Relaxed surfaces of CoO2 (P42/mnm)

Miller indices refer to the conventional cell with roughly a = 4.3 Å, c = 2.9 Å. A slab's termination, or an adsorbate's site, needn't be the most stable one. Unless it was free, the lattice is the bulk crystal's, which may come from another functional.

A (210) slab (24 Co and 48 O atoms, net moment 25.4 μB), relaxed in r2SCAN with the first 26 atoms held:
72
Lattice="2.8409 0 0 0 18.9675 0 0 0 25.4005" pbc="T T F"
Co 1.42 0.948 10.803
Co 1.42 10.432 10.803
O 1.42 2.68 11.381
O 1.42 12.164 11.381
O 0 7.01 11.587
O 0 16.493 11.587
Co 0 3.793 11.752
Co 0 13.277 11.752
O 0 0.577 11.917
O 0 10.061 11.917
O 1.42 4.907 12.123
O 1.42 14.39 12.123
Co 1.42 6.639 12.7
Co 1.42 16.122 12.7
O 1.42 8.371 13.278
O 1.42 17.854 13.278
O 0 3.216 13.484
O 0 12.7 13.484
Co 0 0 13.649
Co 0 9.484 13.649
O 0 6.268 13.813
O 0 15.751 13.813
O 1.42 1.113 14.02
O 1.42 10.597 14.02
Co 1.42 2.845 14.597
Co 1.42 12.329 14.597
O 1.42 1.186 7.116
O 1.42 10.33 7.429
Co 0 2.343 7.535
O 1.42 3.511 7.718
O 0 14.569 7.758
O 0 5.796 7.87
O 0 7.148 7.996
Co 0 11.287 7.983
O 1.42 12.493 8.066
O 0 17.881 8.148
Co 1.42 0.021 8.535
Co 1.42 14.175 8.843
Co 1.42 4.911 8.906
O 0 1.22 9.405
O 1.42 15.909 9.419
O 0 10.837 9.69
O 1.42 6.381 9.816
Co 0 16.966 9.835
O 0 4.217 9.881
Co 0 7.527 9.87
O 1.42 8.713 9.994
O 0 13.771 9.969
O 1.42 18.149 10.168
O 1.42 4.612 15.232
O 0 8.99 15.431
O 1.42 14.047 15.406
Co 0 15.234 15.53
O 0 18.544 15.519
Co 0 5.795 15.566
O 1.42 16.38 15.584
O 0 11.924 15.71
O 0 2.574 15.996
O 1.42 6.852 15.982
Co 1.42 17.85 16.495
Co 1.42 8.586 16.557
Co 1.42 3.773 16.866
O 0 4.88 17.253
O 1.42 10.268 17.334
Co 0 11.474 17.417
O 0 15.613 17.405
O 0 16.965 17.53
O 0 8.192 17.642
O 1.42 0.282 17.683
Co 0 1.45 17.865
O 1.42 12.431 17.971
O 1.42 2.608 18.284

A (101) slab (10 Co and 20 O atoms, net moment 10 μB), relaxed in r2SCAN:
30
Lattice="4.2413 0 0 0 5.1048 0 0 0 24.8984" pbc="T T F"
O 3.408 0.046 7.082
O 2.954 2.599 7.082
Co 4.118 1.502 7.814
Co 2.244 4.054 7.814
O 1.329 0.515 8.398
O 0.791 3.067 8.398
O 3.469 1.603 9.449
O 2.893 4.156 9.449
Co 2.094 0.584 10.09
Co 0.027 3.137 10.09
O 1.356 2.125 10.775
O 0.765 4.678 10.775
O 2.884 0.655 11.769
O 3.478 3.207 11.769
Co 2.121 2.191 12.449
Co 0 4.743 12.449
O 0.763 1.175 13.129
O 1.357 3.727 13.129
O 2.885 2.256 14.123
O 3.477 4.809 14.123
Co 4.214 1.245 14.808
Co 2.148 3.797 14.808
O 1.348 0.226 15.449
O 0.772 2.778 15.449
O 3.45 1.314 16.5
O 2.912 3.867 16.5
Co 1.997 0.327 17.085
Co 0.123 2.879 17.085
O 1.288 1.783 17.816
O 0.833 4.335 17.816

A (110) slab (8 Co and 16 O atoms, net moment 9.2 μB), relaxed in r2SCAN:
24
Lattice="2.8409 0 0 0 5.998 0 0 0 25.3635" pbc="T T F"
O 0 0 6.976
O 1.42 1.86 8.027
O 1.42 4.138 8.027
Co 1.42 0 8.128
Co 0 2.999 8.274
O 0 0 9.316
O 0 2.999 10.024
Co 0 0 11.15
O 1.42 1.177 11.157
Co 1.42 2.999 11.215
O 1.42 4.821 11.157
O 0 2.999 12.385
O 0 0 12.979
Co 1.42 0 14.148
O 1.42 1.822 14.206
Co 0 2.999 14.213
O 1.42 4.176 14.206
O 0 0 15.339
O 0 2.999 16.047
Co 0 0 17.09
Co 1.42 2.999 17.235
O 1.42 1.139 17.337
O 1.42 4.859 17.337
O 0 2.999 18.388

A (210) slab (12 Co and 24 O atoms, net moment 16.2 μB), relaxed in r2SCAN with the first 16 atoms held:
36
Lattice="2.8409 0 0 0 9.4837 0 0 0 25.9362" pbc="T T F"
O 1.42 2.68 10.803
O 0 7.01 11.01
Co 0 3.793 11.175
O 0 0.577 11.339
O 1.42 4.907 11.546
Co 1.42 6.639 12.123
O 1.42 8.371 12.7
O 0 3.216 12.907
Co 0 0 13.071
O 0 6.268 13.236
O 1.42 1.113 13.442
Co 1.42 2.845 14.02
O 1.42 4.577 14.597
O 0 8.906 14.803
Co 0 5.69 14.968
O 0 2.474 15.133
O 1.42 0.933 6.837
O 0 5.167 7.201
Co 0 1.88 7.422
O 1.42 3.075 7.549
Co 1.42 4.776 8.285
O 1.42 6.572 8.786
O 0 1.355 9.116
O 0 4.382 9.414
Co 0 7.58 9.359
O 1.42 8.742 9.507
Co 1.42 0.961 10.236
O 1.42 6.797 15.303
Co 1.42 8.494 15.934
O 1.42 0.71 16.685
O 0 5.176 16.742
Co 0 1.86 16.864
O 0 8.096 17.018
O 1.42 2.913 17.431
Co 1.42 4.68 17.844
O 0 4.695 18.947

A (100) slab (6 Co and 12 O atoms, net moment 7.4 μB), relaxed in r2SCAN:
18
Lattice="2.8409 0 0 0 4.2413 0 0 0 26.2824" pbc="T T F"
O 0 2.802 6.939
Co 1.42 2.191 7.86
O 0 1.135 8.462
O 1.42 3.361 9.188
Co 0 0.039 9.947
O 1.42 0.965 10.672
O 0 3.071 11.324
Co 1.42 2.162 12.076
O 0 1.246 12.822
O 1.42 3.367 13.461
Co 0 0.041 14.206
O 1.42 0.95 14.958
O 0 3.086 15.61
Co 1.42 2.16 16.335
O 0 1.24 17.094
O 1.42 3.256 17.82
Co 0 0.071 18.423
O 1.42 0.682 19.344

A (310) slab (16 Co and 32 O atoms, net moment 21.5 μB), relaxed in r2SCAN with the first 20 atoms held:
48
Lattice="2.8409 0 0 0 13.412 0 0 0 26.3237" pbc="T T F"
O 0 0.525 11.034
O 1.42 11.779 11.266
O 1.42 5.657 11.558
O 0 3.499 11.791
Co 1.42 0 12.083
Co 0 6.706 12.083
O 0 9.913 12.375
O 1.42 7.755 12.608
O 1.42 1.633 12.9
O 0 12.887 13.132
Co 0 2.682 13.424
Co 1.42 9.388 13.424
O 0 5.89 13.716
O 1.42 3.732 13.949
O 1.42 11.021 14.241
O 0 8.864 14.474
Co 1.42 5.365 14.765
Co 0 12.071 14.765
O 0 1.866 15.057
O 1.42 13.12 15.29
O 0 12.267 6.948
Co 1.42 12.129 8.04
O 0 8.36 8.33
O 1.42 0.404 8.695
O 0 11.477 9.062
Co 0 1.367 9.404
Co 1.42 8.113 9.413
O 1.42 2.478 9.745
O 0 4.587 9.696
O 1.42 9.675 10.231
O 0 7.385 10.367
Co 1.42 4.058 10.723
Co 0 10.738 10.749
O 1.42 6.943 15.726
O 0 4.81 15.812
Co 0 8.074 16.031
Co 1.42 1.328 16.098
O 0 11.247 16.429
O 1.42 8.992 16.737
O 0 0.759 17.141
O 1.42 2.878 17.09
Co 0 4.045 17.407
Co 1.42 10.697 17.491
O 1.42 4.888 18.125
O 0 10.154 18.508
O 1.42 12.272 18.468
Co 0 0.028 18.75
O 1.42 0.892 19.45

A (311) slab (18 Co and 36 O atoms, net moment 22 μB), relaxed in r2SCAN with the first 21 atoms held:
54
Lattice="5.1048 0 0 0.3617 8.2541 0 0 0 24.8036" pbc="T T F"
O 4.394 3.942 10.517
O 2.044 0.036 10.649
Co 1.943 1.871 10.78
O 1.841 3.705 10.912
O 4.958 8.053 11.044
Co 1.333 7.01 11.387
O 2.813 5.967 11.729
O 0.463 2.061 11.861
Co 0.362 3.895 11.993
O 0.26 5.73 12.125
O 3.015 1.824 12.257
Co 4.495 0.781 12.6
O 1.232 7.992 12.942
O 3.987 4.086 13.074
Co 3.885 5.92 13.206
O 3.784 7.755 13.338
O 1.434 3.848 13.47
Co 2.914 2.806 13.813
O 4.394 1.763 14.155
O 2.406 6.11 14.287
Co 2.304 7.945 14.419
O 1.733 2.393 6.861
O 1.662 5.78 7.107
Co 1.772 4.048 7.293
O 4.511 1.953 7.461
Co 0.96 1.027 7.844
O 2.413 0.053 8.036
O 5.252 4.291 8.029
O 5.335 7.896 8.349
Co 0.409 6.06 8.434
O 2.947 3.952 8.647
Co 4.432 2.923 8.967
O 0.862 1.977 9.314
O 3.934 6.273 9.314
Co 3.83 8.111 9.488
O 3.428 1.658 9.746
O 1.425 6.006 9.833
Co 2.93 4.975 10.18
O 1.869 1.512 14.562
O 4.941 5.843 14.698
Co 1.331 4.891 15.034
O 2.799 3.773 15.394
O 0.792 8.143 15.481
Co 0.444 1.705 15.685
O 0.405 3.555 15.882
O 3.308 7.761 15.909
Co 4.865 6.786 16.259
O 1.266 5.852 16.561
Co 3.953 3.815 16.654
O 4.167 2.03 16.925
O 1.57 1.462 17.148
O 3.985 5.433 17.111
Co 3.053 0.648 17.315
O 4.642 7.825 17.841

A (301) slab (18 Co and 36 O atoms, net moment 26 μB), relaxed in r2SCAN:
54
Lattice="4.2413 0 0 0 9.5198 0 0 0 24.3653" pbc="T T F"
O 0.703 4.159 6.927
O 1.418 8.919 6.927
O 3.249 1.266 7.053
O 3.113 6.026 7.053
Co 4.193 2.66 7.28
Co 2.169 7.42 7.28
Co 2.209 0.404 8.334
O 3.111 3.65 8.345
Co 4.153 5.164 8.334
O 3.251 8.41 8.345
O 1.211 1.95 8.352
O 0.91 6.71 8.352
O 1.115 4.495 9.604
O 1.006 9.255 9.604
O 3.079 1.35 9.656
Co 2.079 2.912 9.659
O 3.283 6.11 9.656
Co 0.042 7.672 9.659
Co 0.027 0.672 10.905
O 0.932 2.264 10.902
O 3.026 3.842 10.929
Co 2.094 5.432 10.905
O 1.189 7.024 10.902
O 3.336 8.602 10.929
O 1.21 0.039 12.16
O 3.33 1.596 12.205
Co 0 3.197 12.183
O 0.911 4.799 12.16
O 3.032 6.356 12.205
Co 2.121 7.957 12.183
O 1.215 2.553 13.436
O 0.905 7.313 13.436
Co 2.147 0.962 13.46
O 3.31 4.13 13.464
Co 4.214 5.722 13.46
O 3.052 8.89 13.464
O 0.959 0.285 14.71
Co 2.162 3.483 14.706
O 1.162 5.045 14.71
Co 4.2 8.242 14.706
O 3.126 1.9 14.761
O 3.236 6.66 14.761
Co 0.088 1.231 16.031
O 1.13 2.745 16.02
O 3.031 4.444 16.013
Co 2.032 5.991 16.031
O 0.991 7.505 16.02
O 3.331 9.204 16.013
Co 0.048 3.734 17.086
Co 2.072 8.494 17.086
O 1.128 0.369 17.312
O 0.993 5.128 17.312
O 3.539 2.236 17.438
O 2.823 6.996 17.438

A (211) slab (14 Co and 28 O atoms, net moment 14 μB), relaxed in r2SCAN:
42
Lattice="5.1048 0 0 1.9427 6.3461 0 0 0 24.4452" pbc="T T F"
O 1.801 1.918 6.934
O 4.544 1.416 7.403
Co 0.977 0.444 7.597
O 4.346 5.765 7.583
Co 1.901 3.466 7.658
O 1.792 5.3 7.814
O 5.426 3.56 8.412
O 3.018 3.199 8.927
Co 5.398 5.327 8.978
Co 4.494 2.081 9.06
O 0.908 1.094 9.228
O 3.453 0.701 9.595
O 3.949 5.282 10.118
O 6.507 4.912 10.483
Co 1.961 0.682 10.674
Co 2.914 3.876 10.651
O 4.433 2.828 10.763
O 1.882 2.458 11.177
O 0.432 0.672 11.702
O 2.988 0.296 12.105
Co 5.467 2.433 12.223
Co 6.438 5.606 12.223
O 2.84 4.569 12.34
O 5.397 4.194 12.743
O 3.946 2.408 13.268
O 1.396 2.038 13.682
Co 2.914 0.99 13.794
Co 3.867 4.183 13.771
O 6.369 6.3 13.962
O 3.822 5.93 14.327
O 2.375 4.165 14.85
O 4.921 3.771 15.218
Co 1.334 2.785 15.385
O 2.81 1.667 15.518
Co 2.373 5.885 15.467
O 0.402 1.305 16.033
O 5.979 5.912 16.631
Co 3.928 1.4 16.787
Co 4.851 4.422 16.848
O 3.425 5.447 16.862
O 1.285 3.45 17.043
O 4.027 2.948 17.511

A (201) slab (12 Co and 24 O atoms, net moment 12 μB), relaxed in r2SCAN:
36
Lattice="4.2413 0 0 0 7.0903 0 0 0 23.7364" pbc="T T F"
O 3.282 0.877 6.964
O 0.684 3.865 7.287
Co 4.235 2.279 7.427
O 3.058 5.507 7.777
Co 2.291 6.997 8.099
O 1.228 1.493 8.325
O 3.218 3.067 8.606
Co 4.204 4.618 8.824
O 0.929 6.189 9.061
O 3.064 0.611 9.533
Co 2.1 2.176 9.781
O 1.219 3.767 9.949
O 3.373 5.267 10.342
Co 0.045 6.827 10.589
O 0.919 1.342 10.861
O 3.038 2.846 11.206
Co 2.135 4.434 11.424
O 1.257 6.026 11.671
O 3.378 0.413 12.065
Co 0.015 2.005 12.313
O 0.918 3.593 12.531
O 3.04 5.097 12.876
Co 2.166 6.703 13.147
O 1.252 1.172 13.394
O 3.34 2.673 13.788
Co 4.22 4.263 13.956
O 0.943 5.828 14.204
O 3.049 0.251 14.675
Co 2.084 1.822 14.913
O 1.098 3.372 15.13
O 3.349 4.946 15.411
Co 0.17 6.532 15.638
O 0.938 0.932 15.96
Co 2.115 4.161 16.31
O 2.804 2.574 16.45
O 1.162 5.562 16.772
